Relaxed structures from a DFT study of interstitial H near the interface of amorphous HfO2 on amorphous InGaZnO4

They can include metastable forms and reference structures, such as a clean host or a free molecule. Learned potentials proposed many of the starting structures, and made any amorphous part.

A periodic cell (Ga20HHf40In20O160Zn20, charge +1), relaxed in HSE06:
261
Lattice="11 0 0 0 11 0 0 0 26.3517" pbc="T T T"
O 7.885 1.081 0.063
O 6.05 8.434 0.113
In 1.701 9.336 0.238
O 4.366 5.755 0.423
O 5.186 0.101 0.477
Ga 0.852 4.361 0.684
O 3.423 8.312 0.66
In 9.558 2.144 0.89
O 10.377 5.631 0.869
Zn 5.223 2.036 0.984
O 0.165 7.993 1.122
O 7.669 9.8 1.521
Zn 6.963 7.52 1.599
O 7.187 5.452 1.661
In 4.826 9.59 1.818
In 1.876 1.04 1.903
O 1.832 5.405 1.931
In 9.694 9.535 1.881
O 0.726 10.307 1.861
O 0.76 2.853 1.963
Zn 7.264 0.615 2.053
O 3.638 2.148 2.182
Ga 8.998 5.531 2.2
In 3.621 6.653 2.165
O 6.581 2.437 2.379
O 8.758 7.458 2.353
Ga 0.628 6.776 2.451
O 9.22 3.69 2.613
O 9.231 0.925 2.687
Zn 2.899 3.799 2.768
Zn 6.161 4.245 2.814
O 5.344 7.776 2.788
O 3.194 10.454 2.843
O 1.958 7.839 3.104
O 4.472 4.907 3.373
O 5.851 10.87 3.395
O 10.451 5.934 3.629
Ga 1.613 9.624 3.57
Zn 4.233 0.965 3.701
Zn 8.124 2.482 3.818
In 0.071 3.844 3.763
O 10.281 9.307 3.951
O 1.206 0.597 4.108
O 1.976 3.994 4.487
In 9.093 7.597 4.533
In 10.179 0.39 4.602
O 7.611 6.007 4.607
In 5.782 7.214 4.765
Ga 6.83 10.386 4.84
O 3.674 6.881 4.905
O 7.271 8.66 5.001
O 6.781 3.24 5.072
O 10.19 2.649 5.188
O 8.172 0.644 5.265
O 3.743 1.704 5.414
In 3.618 4.868 5.364
O 2.015 9.408 5.442
Ga 7.194 4.795 5.923
In 2.027 0.602 6.076
Zn 5.441 2.138 6.08
Ga 2.986 8.014 6.13
O 5.956 0.057 6.34
O 5.531 5.548 6.302
O 9.89 7.495 6.489
O 10.969 10.781 6.535
Zn 0.366 8.788 6.75
O 4.735 8.404 6.766
Ga 10.63 3.037 6.93
Ga 7.734 0.942 7.091
H 2.513 3.562 7.179
O 3.009 4.383 7.318
O 8.256 4.883 7.444
O 1.829 7.417 7.406
O 1.133 2.049 7.502
O 0.01 4.754 7.46
Ga 4.865 10.095 7.47
Ga 9.702 6.074 7.597
O 6.488 2.21 7.733
O 3.12 10.663 7.696
O 9.225 2.123 7.781
Zn 5.444 6.828 7.78
Zn 1.671 5.635 8.149
O 8.417 10.552 8.093
In 10.339 0.318 8.456
O 7.082 7.236 8.725
O 0.559 9.489 8.83
In 7.82 3.406 8.957
O 5.718 10.359 9.047
Zn 1.989 2.15 9.184
Ga 2.349 9.922 9.229
O 4.435 6.228 9.313
O 10.207 6.651 9.348
In 7.514 9.144 9.264
Zn 5.527 1.348 9.427
O 3.921 2.642 9.476
Ga 4.223 4.429 9.862
O 3.622 8.833 9.978
O 2.261 5.399 10.123
Ga 10.857 8.305 10.076
O 6.153 4.438 10.201
O 2.128 0.395 10.267
O 7.19 1.905 10.301
O 10.093 0.898 10.401
O 9.032 3.928 10.598
In 6.332 6.591 10.612
Ga 3.101 7.108 10.567
O 9.239 9.017 10.604
Ga 9.612 5.657 10.801
O 1.431 2.7 10.972
O 1.36 7.91 11.078
O 6.464 8.751 11.097
Ga 4.894 9.8 11.08
O 5.027 0.633 11.264
In 8.326 0.614 11.379
In 3.375 1.768 11.547
Zn 0.631 0.585 11.565
Ga 1.666 4.379 11.643
O 8.186 6.42 11.646
Zn 6.774 3.308 11.769
O 3.671 4.006 11.813
O 10.963 5.146 11.939
O 4.519 6.732 11.87
In 9.797 3.216 12.49
In 8.615 8.442 12.575
O 0.256 9.944 12.577
O 4.226 9.414 12.775
O 7.932 2.14 12.905
Ga 4.476 5.239 12.915
Ga 1.05 8.33 12.975
O 8.086 10.489 13.039
O 10.826 1.603 13.185
O 6.177 4.525 13.206
O 2.696 1.04 13.336
O 2.013 6.71 13.441
O 10.402 7.462 13.362
O 1.378 3.955 13.545
Zn 5.549 8.319 13.517
Zn 7.761 5.8 13.751
O 7.233 7.639 13.834
O 9.417 4.591 14.007
Zn 10.332 10.754 13.996
Hf 0.246 5.715 14.133
Zn 3.291 10.319 14.165
Hf 1.478 2.149 14.468
Hf 7.449 0.959 14.668
O 4.217 5.479 14.716
O 1.849 8.867 14.734
O 5.684 2.262 15.106
Hf 2.984 7.151 15.269
O 4.722 8.197 15.325
Hf 5.668 4.236 15.428
O 9.012 10.909 15.407
O 0.709 0.342 15.513
O 8.473 2.368 15.723
O 7.351 5.193 15.672
O 6.111 10.822 15.726
O 2.915 2.63 15.85
O 1.647 5.672 15.821
O 0.139 2.834 15.897
O 10.21 6.02 15.903
O 3.373 10.732 16.061
Hf 9.191 4.286 16.211
Hf 4.537 1.261 16.545
Hf 10.052 1.194 16.588
Hf 1.313 9.743 16.727
Hf 5.842 9.034 16.793
O 7.517 8.049 16.943
O 2.4 7.866 17.128
O 10.809 8.267 17.133
O 5.398 4.307 17.359
Hf 0.597 6.418 17.447
Hf 1.781 3.368 17.479
O 10.884 4.339 17.653
O 10.501 10.616 17.805
O 5.094 7.415 17.921
O 5.86 1.48 18.046
O 8.311 4.636 17.97
Hf 9.046 8.763 18.141
Hf 6.75 6.117 18.184
O 9.345 1.986 18.299
O 3.481 2.294 18.263
O 2.267 10.266 18.351
O 2.104 5.162 18.547
O 5.107 9.932 18.518
O 1.041 1.969 18.609
O 7.968 10.408 18.557
Hf 3.547 8.51 19.023
Hf 5.221 3.22 19.166
O 8.131 7.202 19.215
Hf 9.832 3.778 19.311
O 10.59 6.144 19.319
Hf 9.68 0.409 19.642
Hf 2.563 0.848 19.681
O 5.847 5.299 19.723
O 1.67 7.782 19.684
Hf 6.319 0.26 19.752
O 9.993 9.004 19.961
O 6.841 2.511 20.175
O 4.561 1.282 20.369
Hf 1.379 5.779 20.371
O 8.642 4.776 20.546
O 0.537 0.185 20.606
O 3 9.933 20.612
O 9.72 2.193 20.745
O 0.429 4.038 20.711
O 4.261 7.605 20.663
O 4.173 3.837 20.797
O 8.111 0.178 20.917
Hf 9.259 6.685 20.922
Hf 0.805 9.137 21.033
O 2.276 2.01 21.373
O 5.991 9.933 21.439
Hf 4.667 5.729 21.601
Hf 7.511 3.566 21.741
O 0.164 7.04 21.739
Hf 0.388 2.239 21.868
O 7.922 7.841 21.865
O 2.542 5.938 21.981
Hf 4.122 2.339 22.322
O 6.507 5.228 22.294
Hf 4.189 9.235 22.252
Hf 7.901 9.79 22.388
O 2.082 8.697 22.597
O 10.072 9.571 22.57
O 4.039 0.236 22.841
O 6.156 2.439 22.886
O 8.951 5.656 22.857
O 5.088 7.402 23.087
O 8.709 2.908 23.23
O 4.143 4.295 23.212
Hf 1.536 6.973 23.442
O 0.605 0.828 23.452
O 0.4 3.4 23.517
Hf 7.244 6.748 23.556
O 8.506 0.135 24.011
O 7.241 8.787 24.108
O 3.247 2.116 24.294
Hf 9.69 4.426 24.322
Hf 10.392 10.431 24.368
O 3.966 9.281 24.494
O 6.115 0.332 24.586
Hf 7.317 2.004 24.565
O 0.096 6.032 24.584
O 2.957 6.362 24.692
Hf 4.119 0.248 24.866
O 5.885 5.87 24.882
O 0.615 8.647 24.887
Hf 1.199 2.075 24.995
Hf 3.993 4.383 25.173
O 8.487 6.378 25.248
Hf 4.581 7.446 25.309
O 8.226 3.627 25.565
O 5.55 3.106 25.743
Hf 10.152 7.294 25.836
Hf 7.275 10.039 25.783
O 10.797 0.817 25.92
O 10.722 3.35 25.919
O 9.297 9.26 25.876
O 2.248 3.709 25.994
O 2.374 0.381 26.121
Zn 6.855 4.841 26.21

A periodic cell (Ga20HHf40In20O160Zn20, charge +1), relaxed in HSE06:
261
Lattice="11 0 0 0 11 0 0 0 26.3517" pbc="T T T"
O 7.873 1.052 0.075
O 6.063 8.422 0.123
In 1.723 9.335 0.235
O 4.379 5.741 0.449
O 5.179 0.108 0.483
Ga 0.91 4.345 0.735
O 3.435 8.298 0.669
In 9.521 2.18 0.863
O 10.458 5.646 0.936
Zn 5.261 2.04 0.986
O 0.201 8.007 1.121
O 7.685 9.77 1.526
Zn 7.013 7.517 1.605
O 7.23 5.442 1.685
In 4.843 9.571 1.792
In 1.903 1.047 1.895
In 9.721 9.548 1.86
O 0.75 10.322 1.866
Zn 7.283 0.599 2.047
O 0.846 2.871 2.03
O 1.881 5.367 2.029
O 3.68 2.146 2.213
In 3.645 6.654 2.195
Ga 9.037 5.513 2.256
O 6.612 2.446 2.379
Ga 0.638 6.763 2.444
O 8.821 7.444 2.361
O 9.284 3.675 2.632
O 9.238 0.922 2.679
Zn 3.008 3.828 2.807
O 5.376 7.777 2.783
O 3.204 10.439 2.844
Zn 6.194 4.261 2.869
O 1.965 7.836 3.102
O 5.878 10.86 3.366
O 4.518 4.933 3.466
Zn 4.271 0.905 3.648
Ga 1.604 9.617 3.565
O 10.523 5.895 3.674
Zn 8.146 2.494 3.795
In 0.179 3.832 3.813
O 10.308 9.318 3.927
O 1.216 0.61 4.144
O 7.673 6.026 4.544
In 9.122 7.625 4.535
In 10.162 0.389 4.587
O 2.164 3.794 4.63
In 5.809 7.242 4.748
O 3.678 6.904 4.916
Ga 6.819 10.415 4.856
O 6.778 3.313 5.024
O 7.292 8.696 5.017
H 3.022 2.536 5.058
O 10.251 2.646 5.208
O 8.145 0.692 5.276
O 3.647 1.79 5.354
O 2.013 9.409 5.435
In 3.676 4.951 5.546
Ga 7.266 4.852 5.894
Zn 5.483 2.185 6.02
Ga 2.994 8.037 6.145
O 5.771 0.165 6.19
In 1.885 0.484 6.152
O 5.647 5.674 6.294
O 9.9 7.481 6.477
O 10.876 10.707 6.514
O 4.744 8.491 6.713
Zn 0.352 8.752 6.799
Ga 10.646 3.039 6.964
Ga 7.789 1.031 7.112
O 0.082 4.753 7.427
O 8.324 4.886 7.404
O 1.817 7.406 7.378
Ga 4.85 10.172 7.44
O 3.314 4.513 7.539
O 0.991 1.882 7.613
Ga 9.76 6.071 7.601
O 6.479 2.242 7.689
Zn 5.543 6.997 7.747
O 3.096 10.697 7.701
O 9.207 2.181 7.799
Zn 1.751 5.593 8.109
O 8.425 10.604 8.07
In 10.367 0.355 8.475
O 7.174 7.294 8.706
O 0.583 9.512 8.834
In 7.776 3.476 8.949
O 5.753 10.437 8.97
Zn 2.027 2.236 9.173
Ga 4.2 4.533 9.255
O 4.489 6.438 9.253
O 10.238 6.647 9.339
In 7.528 9.209 9.272
Ga 2.358 9.979 9.282
Zn 5.489 1.377 9.453
O 3.93 2.68 9.536
O 6.092 4.492 9.991
O 3.63 8.902 10.019
O 2.388 5.382 10.1
Ga 10.879 8.309 10.075
O 2.131 0.457 10.284
O 7.152 1.966 10.293
O 10.071 0.901 10.417
Ga 3.144 7.124 10.546
O 8.976 3.962 10.632
In 6.31 6.61 10.561
O 9.258 9.014 10.587
Ga 9.603 5.684 10.804
O 1.357 2.743 10.948
O 1.384 7.899 11.064
O 6.455 8.791 11.075
Ga 4.881 9.82 11.154
O 5.005 0.644 11.284
In 8.303 0.689 11.392
Zn 0.635 0.616 11.575
In 3.375 1.847 11.578
Ga 1.693 4.399 11.637
O 8.157 6.446 11.617
Zn 6.779 3.376 11.712
O 10.988 5.197 11.905
O 4.528 6.726 11.858
O 3.483 3.918 12.146
In 9.852 3.245 12.498
In 8.592 8.459 12.544
O 0.272 9.944 12.567
O 4.231 9.403 12.832
O 7.927 2.181 12.906
Ga 4.45 5.23 12.894
Ga 1.046 8.323 12.962
O 8.059 10.509 13.018
O 10.776 1.57 13.2
O 6.176 4.544 13.153
O 2.633 1.022 13.322
O 10.383 7.479 13.343
O 2.004 6.706 13.448
O 1.164 3.919 13.595
Zn 5.55 8.303 13.564
Zn 7.749 5.809 13.731
O 7.245 7.651 13.841
O 9.386 4.62 13.998
Zn 10.297 10.727 13.974
Hf 0.226 5.731 14.133
Zn 3.25 10.335 14.169
Hf 1.433 2.129 14.478
Hf 7.425 0.976 14.646
O 4.256 5.531 14.717
O 1.84 8.861 14.747
O 5.661 2.27 15.092
Hf 2.986 7.153 15.271
Hf 5.663 4.249 15.414
O 4.72 8.215 15.367
O 8.972 10.897 15.391
O 0.67 0.32 15.521
O 8.445 2.364 15.729
O 7.344 5.198 15.677
O 6.092 10.836 15.735
O 1.648 5.681 15.824
O 2.881 2.625 15.853
O 0.106 2.794 15.945
O 10.206 6.016 15.917
O 3.343 10.75 16.072
Hf 9.184 4.28 16.206
Hf 4.527 1.268 16.537
Hf 10.007 1.164 16.584
Hf 1.314 9.739 16.729
Hf 5.854 9.048 16.81
O 7.522 8.045 16.955
O 2.406 7.863 17.143
O 10.812 8.261 17.146
O 5.391 4.297 17.35
Hf 0.602 6.411 17.447
Hf 1.766 3.35 17.49
O 10.885 4.341 17.66
O 10.485 10.607 17.824
O 5.106 7.421 17.944
O 5.854 1.476 18.05
O 8.314 4.627 17.975
Hf 6.755 6.116 18.177
Hf 9.052 8.755 18.152
O 9.344 1.98 18.313
O 3.477 2.284 18.266
O 2.257 10.26 18.368
O 5.103 9.934 18.537
O 2.107 5.148 18.554
O 7.963 10.4 18.569
O 1.041 1.981 18.671
Hf 3.551 8.504 19.027
Hf 5.221 3.216 19.158
O 8.137 7.188 19.221
Hf 9.834 3.776 19.314
O 10.599 6.133 19.333
Hf 9.68 0.412 19.652
Hf 2.566 0.843 19.688
O 5.851 5.29 19.72
O 1.68 7.77 19.7
Hf 6.318 0.259 19.755
O 9.996 8.972 19.982
O 6.841 2.501 20.176
O 4.561 1.276 20.379
Hf 1.388 5.766 20.375
O 0.529 0.178 20.627
O 8.652 4.773 20.564
O 2.999 9.923 20.627
O 0.431 4.031 20.732
O 4.271 7.601 20.678
O 9.707 2.196 20.767
O 4.181 3.83 20.802
O 8.115 0.17 20.929
Hf 9.271 6.686 20.924
Hf 0.815 9.125 21.04
O 2.282 2 21.39
O 5.997 9.925 21.454
Hf 4.683 5.72 21.599
Hf 7.522 3.548 21.739
O 0.177 7.032 21.755
Hf 0.393 2.232 21.869
O 7.922 7.828 21.874
O 2.557 5.925 21.988
Hf 4.129 2.332 22.322
O 6.523 5.215 22.299
Hf 4.196 9.223 22.255
Hf 7.907 9.779 22.394
O 2.092 8.685 22.61
O 10.075 9.563 22.585
O 4.041 0.226 22.848
O 6.163 2.42 22.89
O 8.972 5.659 22.884
O 5.105 7.39 23.105
O 4.162 4.287 23.22
O 8.695 2.92 23.265
Hf 1.552 6.958 23.442
O 0.617 0.824 23.467
O 0.397 3.389 23.533
Hf 7.262 6.728 23.565
O 8.512 0.124 24.025
O 7.271 8.761 24.125
O 3.259 2.114 24.304
Hf 9.708 4.42 24.343
Hf 10.404 10.429 24.37
O 3.972 9.269 24.512
O 6.123 0.308 24.587
Hf 7.308 1.993 24.576
O 0.116 6.025 24.604
O 2.975 6.345 24.704
Hf 4.127 0.241 24.866
O 5.907 5.849 24.903
O 0.625 8.644 24.894
Hf 1.209 2.08 25.005
Hf 4.022 4.372 25.179
O 8.513 6.334 25.288
Hf 4.594 7.431 25.315
O 8.278 3.576 25.636
O 5.587 3.089 25.733
Hf 7.293 10.021 25.783
O 10.789 0.838 25.93
Hf 10.177 7.285 25.854
O 9.316 9.251 25.89
O 10.77 3.372 25.958
O 2.29 3.694 26.029
O 2.379 0.383 26.13
Zn 6.913 4.844 26.228

A periodic cell (Ga20HHf40In20O160Zn20, charge -1), relaxed in HSE06:
261
Lattice="11 0 0 0 11 0 0 0 26.3517" pbc="T T T"
O 7.963 1.09 0.026
O 6.087 8.418 0.091
In 1.743 9.319 0.233
O 4.363 5.764 0.356
O 5.211 0.1 0.466
O 3.467 8.298 0.635
Ga 0.841 4.313 0.685
O 10.376 5.579 0.824
In 9.649 2.074 0.943
Zn 5.237 2.039 1.048
O 0.251 7.942 1.099
O 7.689 9.817 1.487
Zn 6.984 7.468 1.58
O 7.221 5.416 1.655
In 4.867 9.579 1.808
O 0.751 10.275 1.832
In 1.916 1.001 1.941
O 0.736 2.765 1.911
O 1.844 5.34 1.918
In 9.72 9.521 1.857
Zn 7.297 0.61 2.068
In 3.667 6.613 2.15
Ga 9.022 5.507 2.204
O 8.817 7.466 2.232
O 3.667 2.102 2.274
O 6.667 2.419 2.348
Ga 0.693 6.744 2.445
O 9.286 3.654 2.609
O 9.293 0.833 2.665
Zn 2.986 3.796 2.846
O 5.374 7.774 2.772
O 3.202 10.391 2.82
Zn 6.28 4.212 2.967
O 2.029 7.794 3.097
O 4.54 4.956 3.224
O 5.878 10.833 3.381
O 10.48 5.932 3.591
Ga 1.619 9.569 3.577
Zn 4.233 0.854 3.78
In 0.13 3.823 3.757
Zn 8.212 2.46 3.865
O 10.344 9.265 3.913
O 1.217 0.537 4.105
O 7.728 6.002 4.447
O 1.999 3.966 4.513
In 9.143 7.589 4.486
In 10.192 0.348 4.601
In 5.797 7.239 4.751
Ga 6.858 10.383 4.839
O 7.334 8.656 4.917
O 6.886 3.369 4.968
O 3.693 6.72 4.993
O 8.189 0.684 5.217
O 10.238 2.628 5.19
In 3.865 4.658 5.396
O 1.982 9.305 5.446
O 3.853 1.175 5.595
Ga 7.319 4.892 5.864
In 1.975 0.503 6.119
Zn 5.175 2.559 6.112
Ga 2.973 7.909 6.139
O 5.816 5.831 6.338
O 6.118 10.934 6.417
O 9.914 7.486 6.467
O 10.929 10.729 6.521
O 4.678 8.489 6.734
Zn 0.378 8.772 6.774
Ga 10.621 3.047 6.941
Ga 7.641 0.974 7.053
O 8.335 4.903 7.423
Ga 4.792 10.2 7.421
O 0.059 4.753 7.482
O 1.808 7.44 7.477
O 0.993 1.932 7.627
H 3.015 3.68 7.558
Ga 9.753 6.09 7.599
O 9.166 2.174 7.749
O 6.405 2.268 7.673
O 3.208 4.586 7.819
Zn 5.49 7.021 7.797
O 3.042 10.655 7.778
O 8.397 10.659 8.148
Zn 1.622 5.693 8.246
In 10.333 0.401 8.441
O 7.145 7.313 8.763
In 7.767 3.443 8.892
O 0.528 9.551 8.877
O 5.624 10.408 9.064
Zn 1.937 2.156 9.256
In 7.472 9.24 9.264
Ga 2.315 9.95 9.314
Zn 5.471 1.395 9.418
O 4.473 6.432 9.356
O 10.242 6.667 9.357
O 3.873 2.661 9.564
Ga 4.155 4.54 9.559
O 6.057 4.485 10.12
Ga 10.832 8.35 10.094
O 3.589 8.898 10.09
O 2.348 5.446 10.243
O 7.152 1.959 10.258
O 2.134 0.43 10.359
O 10.072 0.951 10.417
O 8.949 3.976 10.597
In 6.311 6.631 10.596
Ga 3.127 7.169 10.647
O 9.212 9.043 10.615
Ga 9.586 5.687 10.796
O 1.354 2.745 11.022
O 1.329 7.938 11.103
O 6.456 8.812 11.12
Ga 4.892 9.883 11.1
O 5.062 0.705 11.336
In 8.284 0.673 11.346
Zn 0.606 0.628 11.591
In 3.386 1.829 11.601
O 8.158 6.446 11.648
Zn 6.749 3.366 11.701
Ga 1.683 4.402 11.716
O 10.938 5.171 11.935
O 4.545 6.768 11.96
O 3.56 3.946 12.055
In 9.792 3.248 12.462
In 8.551 8.474 12.55
O 0.23 9.972 12.59
O 4.221 9.463 12.793
O 7.896 2.183 12.879
Ga 4.474 5.225 12.926
Ga 1.008 8.353 12.981
O 8.076 10.541 13.02
O 10.754 1.615 13.22
O 6.191 4.54 13.204
O 2.637 1.05 13.356
O 1.98 6.72 13.445
O 10.357 7.493 13.371
Zn 5.495 8.273 13.474
O 1.243 3.964 13.611
Zn 7.749 5.831 13.751
O 7.208 7.666 13.849
O 9.378 4.611 14.01
Zn 10.233 10.761 13.962
Hf 0.201 5.746 14.135
Zn 3.264 10.343 14.162
Hf 1.413 2.147 14.479
Hf 7.397 0.987 14.627
O 4.228 5.502 14.743
O 1.829 8.877 14.737
O 5.639 2.273 15.09
Hf 2.969 7.158 15.26
O 4.7 8.214 15.317
Hf 5.672 4.25 15.418
O 8.933 10.902 15.399
O 0.654 0.34 15.511
O 8.417 2.378 15.706
O 7.338 5.23 15.704
O 6.07 10.844 15.716
O 1.629 5.694 15.821
O 2.861 2.623 15.865
O 0.074 2.817 15.931
O 10.188 6.029 15.92
O 3.332 10.752 16.065
Hf 9.189 4.28 16.204
Hf 4.516 1.27 16.543
Hf 9.986 1.171 16.564
Hf 1.309 9.763 16.717
Hf 5.838 9.04 16.766
O 7.517 8.06 16.926
O 2.4 7.879 17.127
O 10.806 8.277 17.124
O 5.387 4.291 17.348
Hf 0.598 6.432 17.446
Hf 1.77 3.367 17.495
O 10.891 4.355 17.653
O 10.493 10.622 17.794
O 5.103 7.42 17.904
O 5.859 1.484 18.039
O 8.313 4.614 17.962
Hf 6.757 6.113 18.146
Hf 9.043 8.765 18.128
O 9.333 1.977 18.288
O 3.478 2.291 18.268
O 2.253 10.281 18.354
O 2.111 5.167 18.545
O 5.107 9.938 18.498
O 7.965 10.412 18.543
O 1.035 2.007 18.672
Hf 3.552 8.519 19.013
Hf 5.233 3.223 19.163
O 8.139 7.194 19.192
Hf 9.845 3.755 19.296
O 10.596 6.161 19.31
Hf 9.698 0.401 19.637
Hf 6.33 0.263 19.741
Hf 2.57 0.853 19.693
O 5.849 5.304 19.691
O 1.673 7.788 19.677
O 9.993 9.031 19.941
O 6.853 2.517 20.178
O 4.574 1.284 20.367
Hf 1.385 5.786 20.368
O 8.642 4.759 20.506
O 0.554 0.179 20.603
O 4.269 7.605 20.643
O 3.025 9.939 20.603
O 9.742 2.183 20.727
O 0.422 4.056 20.718
O 4.182 3.838 20.788
O 8.124 0.176 20.905
Hf 9.264 6.654 20.903
Hf 0.802 9.138 21.031
O 2.289 2.013 21.386
O 6.011 9.923 21.419
Hf 4.678 5.733 21.589
Hf 7.546 3.566 21.749
O 0.163 7.038 21.726
O 7.95 7.826 21.85
Hf 0.397 2.249 21.875
O 2.553 5.945 21.967
Hf 4.205 9.24 22.248
Hf 4.147 2.341 22.323
O 6.518 5.226 22.267
Hf 7.926 9.773 22.371
O 10.104 9.555 22.544
O 2.094 8.703 22.58
O 4.077 0.24 22.834
O 8.95 5.599 22.814
O 6.189 2.448 22.889
O 5.105 7.4 23.063
O 8.783 2.858 23.192
O 4.159 4.293 23.2
O 0.62 0.818 23.434
Hf 1.54 6.982 23.439
O 0.44 3.398 23.516
Hf 7.265 6.731 23.553
O 8.543 0.111 23.983
O 7.262 8.782 24.085
O 3.267 2.11 24.281
Hf 9.698 4.424 24.319
Hf 10.425 10.403 24.359
Hf 7.391 1.977 24.541
O 3.995 9.287 24.476
O 6.153 0.331 24.579
O 0.107 6.024 24.562
O 2.967 6.372 24.656
Hf 4.155 0.253 24.873
O 5.918 5.871 24.866
O 0.644 8.628 24.872
Hf 1.215 2.048 24.991
Hf 3.978 4.372 25.166
O 8.526 6.391 25.193
Hf 4.606 7.437 25.295
O 8.161 3.678 25.449
O 5.502 3.111 25.79
Hf 10.178 7.27 25.849
Hf 7.305 10.033 25.776
O 10.84 0.76 25.897
O 10.695 3.298 25.895
O 9.329 9.243 25.863
O 2.231 3.698 25.967
O 2.413 0.376 26.112
Zn 6.778 4.778 26.25
